Relaxed crystal structures

SnS2 (P63mc), relaxed in vdW-DF-cx:
{"group": "P6_3mc", "cell": {"a": 3.661, "c": 11.77}, "sites": [["Sn", "2b", "1/3", "2/3", 0], ["S", "2a", 0, 0, 0.126], ["S", "2b", "1/3", "2/3", 0.3742]]}
